Relaxed structures from a DFT study of these cases:
- an S vacancy with added 2 F near the interface of amorphous SiO2 on monolayer MoS2
- an S vacancy near the interface of amorphous SiO2 on monolayer MoS2

They can include metastable forms and reference structures, such as a clean host or a free molecule. Learned potentials proposed many of the starting structures, and made any amorphous part.

A periodic cell (H8Mo16O86S31Si41, charge -2, net moment 2 μB), relaxed in r2SCAN+rVV10:
182
Lattice="12.6898 0 0 0 10.9897 0 0 0 22.2049" pbc="T T T"
S 0.865 0.083 1.421
S 4.046 0.083 1.41
S 2.456 2.849 1.366
S 5.657 2.854 1.41
S 11.959 2.864 1.425
S 0.852 5.609 1.418
S 4.056 5.597 1.4
S 7.221 0.11 1.474
S 10.392 0.106 1.483
S 8.809 2.862 1.471
S 7.233 5.609 1.472
S 10.398 5.61 1.491
S 2.458 8.331 1.477
S 5.64 8.349 1.462
S 11.961 8.341 1.485
S 8.811 8.366 1.487
Mo 0.892 1.94 2.913
Mo 4.035 1.946 2.902
Mo 2.456 4.662 2.908
Mo 7.211 1.948 3.014
Mo 10.401 1.952 3.016
Mo 5.622 4.674 2.984
Mo 8.809 4.687 3.034
Mo 11.997 4.679 3.01
Mo 0.87 7.41 3.018
Mo 4.046 7.405 2.996
Mo 7.222 7.438 3.027
Mo 10.391 7.443 3.046
Mo 2.46 10.188 2.994
Mo 5.617 10.19 3.008
Mo 8.796 10.186 3.041
Mo 11.996 10.179 3.021
S 0.925 0.177 4.546
S 3.997 0.189 4.532
S 12.074 2.847 4.545
S 5.542 2.855 4.535
S 4.001 5.518 4.528
S 7.19 0.122 4.578
S 10.408 0.114 4.559
S 8.803 2.855 4.585
S 0.927 5.522 4.552
S 7.195 5.591 4.566
S 10.415 5.594 4.579
S 2.466 8.341 4.551
S 5.608 8.344 4.556
S 12 8.347 4.595
S 8.793 8.352 4.595
H 10.956 0.976 6.474
H 4.928 9.003 6.573
H 10.992 6.371 6.726
O 11.039 1.206 7.412
O 4.621 9.388 7.408
O 10.903 3.906 7.706
O 10.965 6.553 7.682
H 10.229 8.22 7.712
O 9.683 9.023 7.76
O 0.596 2.698 7.915
O 7.204 9.842 8.038
Si 11.652 2.521 8.064
Si 5.649 10.046 8.441
Si 10.778 5.236 8.617
O 5.259 0.615 8.675
Si 8.421 9.032 8.74
O 3.087 2.142 8.87
Si 1.527 2.331 9.194
O 7.953 7.534 9.165
O 9.306 5.271 9.306
Si 4.543 1.783 9.498
O 5.505 3.073 9.485
O 6.578 5.369 9.529
O 11.414 2.278 9.685
O 11.959 5.199 9.733
O 0.935 0.921 9.807
Si 7.998 6.082 9.825
O 5.511 9.323 9.888
O 8.76 9.766 10.149
O 1.29 3.493 10.329
Si 5.508 4.452 10.312
O 4.008 5.041 10.309
Si 12.142 1.071 10.476
O 1.632 6.077 10.458
O 11.212 10.74 10.459
Si 0.545 4.891 10.663
O 3.748 7.569 10.722
O 9.097 1.194 11.146
O 4.382 1.461 11.085
Si 3.12 6.146 11.067
Si 4.538 8.901 11.073
Si 9.705 10.668 11.05
O 3.429 10.05 11.357
O 8.066 6.044 11.452
O 5.846 4.316 11.906
O 12.439 1.46 12.033
O 10.522 5.968 12.008
Si 3.731 0.443 12.145
O 9.122 3.632 12.201
O 0.148 4.977 12.259
O 6.966 2.089 12.426
Si 8.592 2.108 12.38
Si 9.116 5.257 12.38
O 5.467 8.705 12.398
O 0.729 10.047 12.538
O 9.74 10.069 12.572
O 2.366 1.099 12.699
O 3.081 5.923 12.687
O 12.507 7.588 12.766
Si 0.831 0.642 12.907
Si 11.861 6.11 12.895
Si 6.049 3.245 13.088
O 4.774 0.051 13.334
Si 0.672 8.744 13.486
O 7.308 10.31 13.53
Si 5.79 9.792 13.558
O 9.061 1.314 13.738
O 4.648 2.738 13.736
O 2.186 8.188 13.733
Si 8.86 10.679 13.799
O 8.858 5.557 13.939
Si 2.765 6.705 14.067
O 6.883 3.838 14.357
O 11.406 5.957 14.448
O 0.444 0.85 14.455
O 4.151 6.812 14.918
O 0.03 9.254 14.903
O 1.615 5.984 14.981
O 5.557 9.077 14.979
Si 9.905 6.01 15.078
O 9.346 10.066 15.196
Si 4.06 2.805 15.253
O 2.82 3.808 15.27
O 9.338 7.453 15.535
Si 0.265 10.707 15.598
O 3.562 1.358 15.761
Si 4.83 7.937 15.861
Si 6.773 3.624 15.963
Si 1.826 4.791 16.067
O 5.2 3.379 16.258
O 9.931 4.963 16.305
Si 9.246 8.879 16.286
O 7.603 2.308 16.448
O 11.754 0.216 16.512
O 0.519 3.927 16.531
O 1.628 10.661 16.459
O 3.67 8.66 16.725
O 7.378 4.878 16.798
O 5.935 7.359 16.915
Si 2.665 0.794 16.986
O 7.858 9.098 17.118
O 10.528 8.915 17.245
O 2.482 5.388 17.429
Si 8.854 4.891 17.517
O 9.604 1.085 17.631
O 1.865 1.993 17.703
Si 11.164 0.806 17.891
Si 8.368 2.08 17.876
Si 0.614 3.014 17.902
O 3.628 0.032 18.028
Si 6.675 8.366 17.982
O 11.965 2.177 18.233
Si 3.849 9.42 18.152
O 8.977 3.515 18.349
O 9.162 6.165 18.426
O 5.441 9.286 18.548
O 12.672 8.468 18.679
Si 11.159 9.051 18.731
H 6.737 0.853 18.872
O 7.369 1.559 19.023
Si 2.116 5.21 19.021
O 11.277 10.654 19.041
O 0.983 4.029 19.102
O 2.719 8.804 19.115
O 7.406 7.784 19.295
O 1.483 6.56 19.613
Si 1.293 8.164 19.611
Si 8.884 7.183 19.663
O 10.102 8.273 19.69
O 3.489 4.809 19.762
H 3.531 4.799 20.725
O 0.894 8.787 21.026
O 8.883 6.415 21.054
H 8.111 6.213 21.599
H 1.491 8.716 21.789

A periodic cell (H8Mo16O86S31Si41, charge -4), relaxed in r2SCAN+rVV10:
182
Lattice="12.6898 0 0 0 10.9897 0 0 0 22.2049" pbc="T T T"
S 5.506 2.724 1.324
S 3.857 5.45 1.347
S 5.473 8.137 1.348
S 3.906 10.952 1.276
S 7.074 10.957 1.341
S 10.218 0.001 1.417
S 2.272 2.673 1.365
S 8.691 2.72 1.437
S 7.073 5.444 1.424
S 0.691 5.488 1.416
S 8.655 8.19 1.448
S 11.891 2.693 1.519
S 10.259 5.417 1.475
S 11.818 8.151 1.453
S 0.731 10.951 1.545
S 2.272 8.351 1.556
Mo 3.826 1.728 2.832
Mo 5.453 9.983 2.805
Mo 7.052 1.781 2.922
Mo 2.266 4.518 2.874
Mo 5.447 4.537 2.924
Mo 3.91 7.267 2.937
Mo 10.248 1.792 3.02
Mo 8.639 4.537 3.006
Mo 11.863 4.557 3.035
Mo 0.695 7.264 3.035
Mo 7.035 7.276 2.967
Mo 10.234 7.253 3.011
Mo 11.693 9.966 2.985
Mo 8.618 10.069 2.95
Mo 0.847 1.763 3.1
Mo 2.468 10.371 3.094
S 5.4 2.665 4.412
S 8.607 2.69 4.532
S 3.836 5.381 4.474
S 7.005 5.443 4.525
S 5.417 8.247 4.492
S 8.613 8.22 4.517
S 2.381 8.334 4.514
S 6.922 10.94 4.45
S 11.905 2.71 4.598
S 0.796 5.391 4.578
S 10.226 5.439 4.58
S 11.802 8.158 4.581
S 0.555 10.838 4.567
S 10.173 10.952 4.555
S 2.712 1.28 4.822
H 4.709 9.808 6.102
H 11.07 1.067 6.462
H 9.265 8.871 6.606
H 11.165 6.797 6.88
O 4.518 10.213 6.964
O 11.093 1.27 7.411
O 9.473 9.028 7.547
O 10.967 3.986 7.75
O 11.295 6.672 7.83
O 0.663 2.766 7.937
Si 11.713 2.592 8.049
O 6.986 9.801 8.027
Si 5.433 10.152 8.251
Si 10.914 5.345 8.623
Si 8.298 9.08 8.619
O 3.159 2.186 8.918
O 5.314 0.596 9.024
Si 1.589 2.37 9.2
O 7.9 7.623 9.229
O 9.416 5.431 9.291
O 4.889 9.042 9.331
Si 4.571 1.862 9.641
O 5.549 3.138 9.602
O 6.696 5.368 9.602
O 11.485 2.321 9.684
O 1.002 0.951 9.803
O 12.034 5.204 9.811
Si 8.085 6.164 9.837
O 8.802 9.9 9.928
Si 12.2 1.096 10.445
O 1.378 3.511 10.37
Si 5.613 4.516 10.425
O 4.149 5.19 10.448
O 11.248 10.782 10.403
O 1.721 6.096 10.552
Si 0.626 4.903 10.711
Si 4.495 9.013 10.869
Si 9.715 10.725 10.918
O 9.107 1.25 11.09
O 4.343 1.669 11.247
O 3.744 7.652 11.214
Si 3.167 6.17 11.256
O 3.473 10.213 11.259
O 8.16 6.128 11.474
O 5.808 9.155 11.844
O 12.48 1.422 12.024
O 5.958 4.356 12.026
O 10.596 5.968 12.049
Si 3.75 0.515 12.194
O 9.154 3.67 12.198
O 0.222 4.962 12.314
Si 8.657 2.136 12.364
Si 9.171 5.295 12.396
O 9.707 10.063 12.42
O 7.034 2.104 12.509
O 0.793 10.01 12.605
O 2.378 1.083 12.818
O 3.021 5.791 12.843
Si 0.839 0.616 12.941
Si 11.926 6.081 12.946
O 12.548 7.571 12.853
Si 6.133 3.262 13.198
O 4.803 0.038 13.345
Si 5.917 9.84 13.313
Si 0.718 8.722 13.576
O 7.387 10.411 13.601
O 9.216 1.322 13.678
Si 8.972 10.691 13.727
O 4.724 2.772 13.85
O 2.208 8.124 13.851
O 8.902 5.581 13.959
Si 2.751 6.629 14.201
O 0.384 0.848 14.466
O 6.98 3.805 14.485
O 11.459 5.895 14.491
O 5.631 8.755 14.463
O 4.151 6.696 15.021
O 0.057 9.262 14.973
Si 9.958 5.987 15.111
O 9.561 10.032 15.067
O 1.612 5.968 15.167
Si 4.123 2.832 15.364
O 2.87 3.819 15.394
O 9.454 7.446 15.582
Si 0.285 10.733 15.642
Si 4.963 7.935 15.674
O 3.631 1.381 15.857
Si 6.841 3.607 16.095
Si 1.882 4.775 16.241
Si 9.372 8.924 16.238
O 9.96 4.922 16.32
O 5.261 3.406 16.368
O 1.678 10.697 16.448
O 3.928 8.886 16.471
O 11.815 0.272 16.588
O 7.645 2.283 16.597
O 0.572 3.915 16.694
O 6.098 7.438 16.727
O 7.449 4.86 16.931
O 7.936 9.226 16.948
Si 2.714 0.791 17.056
O 10.599 8.974 17.265
Si 8.954 4.865 17.595
O 2.566 5.332 17.6
O 9.665 1.051 17.755
O 1.91 1.963 17.806
Si 6.802 8.435 17.837
Si 11.236 0.809 17.994
Si 8.441 2.061 18.01
Si 3.967 9.394 18.026
Si 0.681 2.997 18.061
O 3.645 10.979 18.086
O 12.014 2.18 18.366
O 9.104 3.491 18.42
O 9.34 6.113 18.496
O 5.536 9.25 18.46
O 0.087 8.459 18.656
Si 11.272 9.049 18.749
O 2.83 8.581 18.817
O 7.378 1.506 19.074
O 7.587 7.836 19.092
O 11.399 10.638 19.106
Si 2.184 5.191 19.207
O 1.072 3.986 19.265
Si 1.428 8.154 19.572
O 1.483 6.544 19.708
Si 8.989 7.204 19.65
O 10.22 8.277 19.702
H 7.524 1.509 20.025
O 3.539 4.85 19.985
O 1.218 8.959 20.918
H 3.61 4.945 20.951
O 8.771 6.441 21.014
H 1.644 8.75 21.789
H 8.742 6.908 21.873

A periodic cell (H8Mo16O86S31Si41, charge -3, net moment 1 μB), relaxed in r2SCAN+rVV10:
182
Lattice="12.6898 0 0 0 10.9897 0 0 0 22.2049" pbc="T T T"
S 2.53 2.578 1.444
S 5.763 7.994 1.442
S 4.17 10.781 1.428
S 5.736 2.531 1.464
S 8.905 2.569 1.503
S 12.065 2.591 1.496
S 0.983 5.324 1.503
S 4.149 5.269 1.475
S 7.321 5.274 1.51
S 10.498 5.322 1.526
S 2.576 8.058 1.476
S 8.92 8.055 1.531
S 12.094 8.074 1.527
S 0.962 10.83 1.477
S 7.352 10.8 1.463
S 10.509 10.812 1.518
Mo 4.077 1.618 2.946
Mo 5.75 9.824 2.937
Mo 7.315 1.622 3.037
Mo 0.973 1.673 3.037
Mo 5.727 4.35 3.04
Mo 2.561 4.371 3.043
Mo 4.183 7.114 3.014
Mo 2.589 9.945 2.988
Mo 10.491 1.669 3.059
Mo 8.904 4.389 3.075
Mo 12.089 4.411 3.066
Mo 7.314 7.109 3.051
Mo 0.999 7.153 3.058
Mo 10.511 7.154 3.075
Mo 8.906 9.9 3.059
Mo 12.108 9.91 3.072
S 2.588 2.489 4.602
S 5.657 2.456 4.561
S 8.882 2.55 4.612
S 12.09 2.578 4.607
S 1.004 5.315 4.621
S 4.152 5.289 4.582
S 7.293 5.28 4.624
S 10.501 5.322 4.623
S 2.64 8.128 4.568
S 5.704 8.081 4.581
S 8.892 8.057 4.606
S 12.118 8.076 4.626
S 1.071 10.842 4.614
S 7.228 10.781 4.575
S 10.503 10.824 4.617
H 4.902 10.142 5.972
H 10.933 0.978 6.524
H 11.003 6.454 6.693
O 4.582 10.177 6.887
O 10.949 1.274 7.449
O 10.864 6.64 7.64
H 10.037 8.306 7.602
O 10.834 3.985 7.725
O 9.536 9.127 7.736
O 0.535 2.767 7.899
Si 11.589 2.597 8.058
O 7.027 9.901 8.051
Si 5.453 10.219 8.213
Si 10.719 5.339 8.596
Si 8.281 9.142 8.72
O 5.254 0.677 8.941
O 3.044 2.212 8.88
Si 1.477 2.414 9.171
O 7.857 7.653 9.216
O 9.265 5.405 9.33
O 4.872 9.124 9.282
O 5.427 3.208 9.529
Si 4.479 1.911 9.584
O 6.539 5.458 9.576
O 11.379 2.38 9.694
O 11.923 5.323 9.698
O 0.89 1.008 9.801
Si 7.946 6.197 9.85
O 8.646 9.933 10.095
O 1.251 3.598 10.29
Si 5.463 4.572 10.376
O 3.99 5.222 10.379
O 11.142 10.835 10.403
Si 12.094 1.15 10.458
O 1.589 6.184 10.486
Si 0.498 4.989 10.632
Si 4.428 9.066 10.811
Si 9.633 10.786 10.992
O 9.045 1.318 11.13
O 3.651 7.705 11.098
O 4.271 1.711 11.191
Si 3.042 6.239 11.183
O 3.401 10.264 11.193
O 8.007 6.164 11.482
O 5.713 9.173 11.822
O 12.386 1.487 12.028
O 5.799 4.403 11.973
O 10.46 6.059 12.009
Si 3.671 0.561 12.141
O 9.061 3.739 12.207
O 0.077 5.032 12.226
Si 8.555 2.21 12.385
Si 9.053 5.361 12.393
O 6.93 2.176 12.473
O 9.691 10.164 12.505
O 0.702 10.074 12.568
O 2.299 1.137 12.76
O 2.909 5.87 12.771
O 12.446 7.639 12.792
Si 0.763 0.675 12.922
Si 11.805 6.159 12.888
Si 6.009 3.323 13.151
O 4.715 0.077 13.296
Si 5.83 9.88 13.282
Si 0.616 8.78 13.53
O 7.301 10.459 13.554
O 9.08 1.413 13.722
O 4.618 2.803 13.815
O 2.106 8.184 13.807
Si 8.87 10.777 13.768
O 8.799 5.653 13.955
Si 2.65 6.687 14.144
O 6.853 3.898 14.426
O 11.362 5.967 14.439
O 0.334 0.898 14.455
O 5.553 8.813 14.452
O 12.646 9.31 14.931
O 4.049 6.753 14.966
O 1.51 6.004 15.095
Si 9.873 6.062 15.088
O 9.419 10.131 15.127
Si 4.029 2.869 15.332
O 2.774 3.855 15.356
O 9.367 7.522 15.554
Si 4.866 7.978 15.642
Si 0.205 10.769 15.616
O 3.54 1.418 15.833
Si 6.745 3.674 16.034
Si 1.774 4.817 16.175
O 5.17 3.451 16.329
O 9.892 5.002 16.3
Si 9.263 8.977 16.25
O 3.829 8.925 16.445
O 1.591 10.718 16.433
O 7.567 2.347 16.505
O 11.731 0.299 16.563
O 0.471 3.95 16.636
O 5.986 7.466 16.708
O 7.366 4.915 16.881
Si 2.621 0.825 17.028
O 7.834 9.239 16.988
O 10.503 9.01 17.264
O 2.442 5.4 17.534
Si 8.866 4.914 17.555
O 9.565 1.086 17.701
O 1.805 1.997 17.768
Si 6.683 8.441 17.841
Si 8.343 2.106 17.922
Si 11.134 0.849 17.954
Si 0.576 3.034 18.002
Si 3.863 9.431 17.998
O 3.551 0.028 18.067
O 11.909 2.224 18.323
O 9.01 3.527 18.362
O 9.24 6.144 18.49
O 5.419 9.261 18.462
O 12.655 8.5 18.691
O 2.716 8.624 18.787
Si 11.152 9.099 18.75
O 7.254 1.555 18.967
Si 2.08 5.228 19.133
O 7.45 7.822 19.104
O 11.284 10.693 19.089
O 0.966 4.028 19.207
Si 1.331 8.181 19.548
Si 8.877 7.231 19.639
O 1.401 6.572 19.691
O 10.086 8.334 19.699
H 7.414 1.526 19.915
O 3.452 4.863 19.881
H 3.523 4.896 20.844
O 1.153 8.962 20.925
O 8.704 6.475 21.021
H 1.67 8.746 21.724
H 8.77 6.949 21.871

A periodic cell (H8Mo16O86S31Si41, charge -2), relaxed in r2SCAN+rVV10:
182
Lattice="12.6898 0 0 0 10.9897 0 0 0 22.2049" pbc="T T T"
S 2.238 2.646 1.43
S 5.382 2.614 1.527
S 11.782 2.624 1.548
S 0.593 5.425 1.464
S 3.821 5.383 1.472
S 2.224 8.111 1.534
S 5.41 8.128 1.544
S 0.626 10.893 1.521
S 3.832 10.85 1.482
S 8.578 2.636 1.568
S 6.98 5.373 1.553
S 10.142 5.39 1.56
S 8.568 8.144 1.584
S 11.722 8.154 1.563
S 6.989 10.884 1.57
S 10.164 10.892 1.584
Mo 2.165 4.478 2.934
Mo 3.704 1.642 3.007
Mo 0.798 1.704 3.058
Mo 6.968 1.722 3.108
Mo 10.181 1.736 3.116
Mo 5.363 4.458 3.072
Mo 8.562 4.468 3.12
Mo 11.764 4.497 3.073
Mo 0.629 7.205 3.081
Mo 3.806 7.192 3.065
Mo 6.977 7.203 3.114
Mo 10.157 7.219 3.126
Mo 2.234 9.956 3.059
Mo 5.383 9.962 3.099
Mo 8.566 9.974 3.135
Mo 11.764 9.98 3.122
S 5.261 2.607 4.599
S 11.891 2.652 4.608
S 0.682 5.323 4.625
S 3.718 5.3 4.58
S 2.229 8.118 4.62
S 5.367 8.111 4.643
S 3.74 10.911 4.647
S 8.568 2.641 4.678
S 6.943 5.36 4.657
S 10.172 5.372 4.657
S 8.557 8.123 4.677
S 11.765 8.128 4.673
S 0.733 10.924 4.661
S 6.954 10.892 4.671
S 10.176 10.896 4.671
H 10.967 1.081 6.493
H 4.875 8.96 6.668
H 11.527 6.606 6.856
O 11.06 1.285 7.432
O 4.62 9.386 7.501
H 10.239 8.264 7.633
O 10.991 4.002 7.689
O 11.067 6.673 7.705
O 9.702 9.074 7.679
O 0.654 2.76 7.891
O 7.227 9.891 7.989
Si 11.71 2.603 8.054
Si 5.691 10.103 8.447
O 5.304 0.68 8.625
Si 10.878 5.33 8.601
Si 8.462 9.105 8.686
O 3.149 2.216 8.825
Si 1.593 2.402 9.168
O 8.002 7.62 9.162
O 9.405 5.393 9.273
O 5.572 3.139 9.444
Si 4.602 1.854 9.454
O 6.678 5.421 9.495
O 11.486 2.368 9.677
O 12.051 5.26 9.723
O 1.001 0.996 9.789
Si 8.079 6.164 9.805
O 5.616 9.449 9.933
O 8.823 9.88 10.065
O 1.377 3.565 10.306
Si 5.592 4.518 10.27
O 4.098 5.124 10.264
O 1.722 6.152 10.438
O 11.277 10.824 10.433
Si 12.209 1.153 10.459
Si 0.638 4.963 10.652
O 3.849 7.649 10.688
O 4.436 1.533 11.041
Si 3.216 6.226 11.034
Si 9.759 10.755 10.997
O 9.16 1.284 11.106
Si 4.616 8.983 11.081
O 8.148 6.116 11.433
O 3.49 10.118 11.354
O 5.924 4.386 11.865
O 12.504 1.54 12.015
O 10.606 6.03 11.992
Si 3.795 0.525 12.116
O 9.195 3.708 12.185
O 0.241 5.053 12.247
O 7.038 2.165 12.409
Si 8.663 2.184 12.352
Si 9.195 5.332 12.366
O 5.517 8.777 12.423
O 0.796 10.126 12.511
O 9.765 10.133 12.509
O 2.431 1.182 12.675
O 3.183 6.003 12.655
O 12.58 7.662 12.74
Si 0.898 0.72 12.884
Si 11.944 6.181 12.881
Si 6.124 3.33 13.059
O 4.848 0.154 13.3
Si 0.748 8.819 13.455
Si 5.838 9.884 13.566
O 7.366 10.377 13.558
O 9.138 1.38 13.701
O 4.722 2.827 13.706
O 2.264 8.265 13.691
Si 8.927 10.746 13.762
O 8.942 5.636 13.926
Si 2.846 6.785 14.031
O 6.953 3.94 14.323
O 0.509 0.924 14.431
O 11.486 6.034 14.435
O 1.689 6.061 14.933
O 4.22 6.897 14.898
O 0.112 9.323 14.876
O 5.552 9.207 14.995
Si 9.986 6.089 15.069
O 9.466 10.136 15.14
Si 4.137 2.895 15.223
O 2.881 3.877 15.228
O 9.417 7.53 15.529
Si 0.356 10.774 15.571
O 3.663 1.444 15.744
Si 6.844 3.723 15.929
Si 4.875 8.021 15.858
Si 1.896 4.869 16.022
O 5.268 3.493 16.223
O 10.012 5.051 16.304
Si 9.323 8.972 16.25
O 7.658 2.391 16.397
O 1.738 10.726 16.398
O 11.867 0.277 16.512
O 0.588 4.011 16.493
O 7.46 4.963 16.776
O 3.709 8.69 16.756
Si 2.749 0.87 16.95
O 6.015 7.454 16.878
O 7.914 9.22 17.037
O 10.584 9.01 17.236
O 2.56 5.465 17.38
O 9.686 1.166 17.542
Si 8.93 4.957 17.511
O 1.922 2.058 17.654
Si 8.435 2.136 17.813
Si 11.237 0.896 17.857
Si 0.686 3.095 17.86
Si 6.756 8.477 17.929
O 3.7 0.108 18.003
O 12.028 2.273 18.197
Si 3.912 9.496 18.155
O 9.037 3.563 18.315
O 9.242 6.196 18.463
O 5.513 9.374 18.519
O 0.06 8.6 18.65
Si 11.227 9.159 18.714
H 6.758 0.928 18.753
O 7.449 1.563 18.948
Si 2.191 5.299 18.972
O 11.323 10.763 19.028
O 1.07 4.107 19.059
O 2.784 8.918 19.15
O 7.522 7.911 19.222
O 1.539 6.65 19.544
Si 8.969 7.274 19.642
Si 1.351 8.253 19.598
O 3.563 4.921 19.723
O 10.188 8.367 19.68
H 3.611 4.935 20.685
O 8.855 6.487 21.02
O 0.91 8.811 21.029
H 1.444 8.641 21.824
H 8.83 6.964 21.862

A periodic cell (H8Mo16O86S31Si41, charge -1, net moment 1 μB), relaxed in r2SCAN+rVV10:
182
Lattice="12.6898 0 0 0 10.9897 0 0 0 22.2049" pbc="T T T"
S 4.246 10.825 1.421
S 2.681 2.594 1.482
S 5.803 2.588 1.485
S 9.006 2.606 1.5
S 12.174 2.611 1.498
S 1.085 5.348 1.512
S 4.244 5.334 1.515
S 7.402 5.336 1.524
S 10.589 5.355 1.517
S 2.657 8.092 1.489
S 5.839 8.075 1.468
S 9.006 8.106 1.528
S 12.17 8.091 1.525
S 1.049 10.845 1.463
S 7.446 10.841 1.45
S 10.593 10.838 1.509
Mo 4.235 1.599 3.007
Mo 1.087 1.676 3.035
Mo 7.403 1.671 3.033
Mo 4.248 7.188 3.044
Mo 2.656 9.988 2.973
Mo 5.842 9.962 2.952
Mo 10.591 1.685 3.058
Mo 2.669 4.415 3.067
Mo 5.814 4.409 3.069
Mo 8.999 4.427 3.067
Mo 12.185 4.438 3.061
Mo 1.079 7.183 3.065
Mo 7.414 7.184 3.061
Mo 10.586 7.184 3.076
Mo 8.997 9.934 3.063
Mo 12.186 9.933 3.064
S 2.694 2.514 4.598
S 5.787 2.508 4.593
S 8.985 2.587 4.605
S 12.194 2.601 4.593
S 1.088 5.343 4.627
S 7.401 5.34 4.623
S 10.591 5.343 4.617
S 4.242 5.353 4.618
S 8.989 8.102 4.627
S 12.187 8.1 4.629
S 2.694 8.184 4.574
S 5.8 8.171 4.571
S 10.589 10.843 4.611
S 1.141 10.863 4.605
S 7.346 10.852 4.59
H 4.935 9.647 6.186
H 11.377 6.625 6.915
O 4.68 10.239 6.904
O 10.868 1.485 7.2
H 10.909 0.539 7.366
O 10.879 4.026 7.716
H 10.104 8.397 7.713
O 10.9 6.699 7.752
O 9.597 9.222 7.808
O 0.525 2.729 7.93
Si 11.577 2.618 8.084
O 7.078 9.934 8.071
Si 5.503 10.244 8.279
Si 10.736 5.344 8.645
Si 8.308 9.161 8.774
O 5.26 0.71 8.945
O 3.017 2.173 8.904
Si 1.457 2.376 9.219
O 7.905 7.643 9.162
O 9.26 5.392 9.306
O 4.959 9.134 9.338
O 5.385 3.244 9.486
O 6.541 5.476 9.541
Si 4.469 1.931 9.602
O 11.335 2.334 9.691
O 0.846 0.967 9.816
O 11.908 5.252 9.76
Si 7.951 6.196 9.837
O 8.623 9.896 10.182
O 1.224 3.543 10.346
Si 5.447 4.604 10.342
O 3.99 5.286 10.33
O 11.105 10.817 10.414
Si 12.062 1.13 10.496
O 1.559 6.137 10.493
Si 0.486 4.943 10.701
Si 4.403 9.074 10.838
O 3.53 7.76 11.018
Si 9.614 10.773 11.063
O 9.029 1.304 11.165
O 4.289 1.746 11.208
Si 3.021 6.262 11.158
O 3.417 10.317 11.164
O 8.014 6.166 11.461
O 5.772 4.417 11.933
O 5.637 9.096 11.91
O 10.461 6.047 12.022
Si 3.668 0.591 12.148
O 12.352 1.484 12.054
O 9.046 3.736 12.204
O 0.071 5.014 12.289
Si 8.527 2.214 12.407
Si 9.046 5.358 12.392
O 6.902 2.19 12.466
O 0.687 10.083 12.566
O 9.699 10.173 12.576
O 2.28 1.162 12.734
O 2.95 5.903 12.75
O 12.449 7.631 12.797
Si 0.756 0.679 12.935
Si 11.794 6.159 12.924
Si 5.966 3.34 13.117
O 4.687 0.08 13.311
Si 5.793 9.873 13.33
Si 0.613 8.784 13.523
O 7.272 10.457 13.531
O 9.032 1.423 13.755
O 4.575 2.81 13.775
O 2.115 8.21 13.785
Si 8.828 10.787 13.809
O 8.77 5.652 13.947
Si 2.646 6.709 14.12
O 6.787 3.943 14.393
O 0.356 0.894 14.476
O 11.324 5.997 14.47
O 5.547 8.86 14.555
O 12.65 9.302 14.932
O 1.469 6.015 15.018
O 4.019 6.776 14.988
Si 9.824 6.067 15.094
O 9.328 10.138 15.184
Si 3.976 2.873 15.287
O 2.729 3.867 15.31
O 9.283 7.515 15.562
Si 0.184 10.757 15.625
Si 4.822 7.989 15.695
O 3.47 1.424 15.786
Si 6.686 3.691 15.992
Si 1.707 4.827 16.1
O 5.116 3.434 16.302
O 9.831 5 16.304
Si 9.21 8.957 16.279
O 7.531 2.368 16.442
O 11.674 0.268 16.538
O 3.777 8.931 16.497
O 1.542 10.723 16.496
O 0.411 3.947 16.564
O 5.914 7.465 16.791
O 7.289 4.928 16.858
Si 2.582 0.857 17.013
O 7.811 9.21 17.085
O 10.477 8.967 17.262
Si 8.785 4.917 17.538
O 2.349 5.434 17.463
O 9.509 1.1 17.649
O 1.787 2.047 17.756
Si 11.072 0.841 17.916
Si 8.282 2.112 17.872
Si 0.512 3.046 17.937
Si 6.63 8.431 17.905
Si 3.834 9.492 18.021
O 3.555 0.1 18.054
O 11.866 2.211 18.274
O 8.904 3.535 18.362
O 9.142 6.159 18.472
O 5.399 9.336 18.497
O 12.613 8.518 18.733
Si 11.098 9.095 18.751
H 6.72 0.816 18.878
O 2.688 8.734 18.859
O 7.253 1.605 19.005
O 0.879 4.058 19.145
Si 2.011 5.236 19.059
O 11.2 10.695 19.071
O 7.352 7.803 19.204
Si 8.819 7.227 19.647
Si 1.303 8.208 19.553
O 1.435 6.603 19.661
O 10.037 8.313 19.704
O 3.34 4.868 19.895
H 3.625 3.956 19.972
O 1.1 8.923 20.976
O 8.769 6.55 21.093
H 7.988 6.126 21.462
H 1.719 8.733 21.696
